Relaxed structures from a DFT study of these cases:
- solid HgBr2; molecular crystal, 2 formula units per primitive cell
- gaseous HgBr2; 2 formula units per primitive cell

They can include metastable forms, forms that only their symmetry keeps from distorting, and reference structures, such as a clean host or a free molecule. Many lattices were held, and may come from another functional.

The crystal (HgBr2), relaxed in rev-vdW-DF2 with the lattice free:
{"group": "Cmc2_1", "cell": {"a": 4.441, "b": 6.915, "c": 12.447}, "sites": [["Br", "4a", 0, 0.1176, 0.6369], ["Br", "4a", 0, 0.4392, 0.8709], ["Hg", "4a", 0, 0.1609, 0.0041]]}

A free molecule (2 Br and 1 Hg atoms), relaxed in rev-vdW-DF2:
3
pbc="F F F"
Br -1.564 1.297 1.315
Br 1.563 -1.299 -1.313
Hg 0 0.002 -0.001
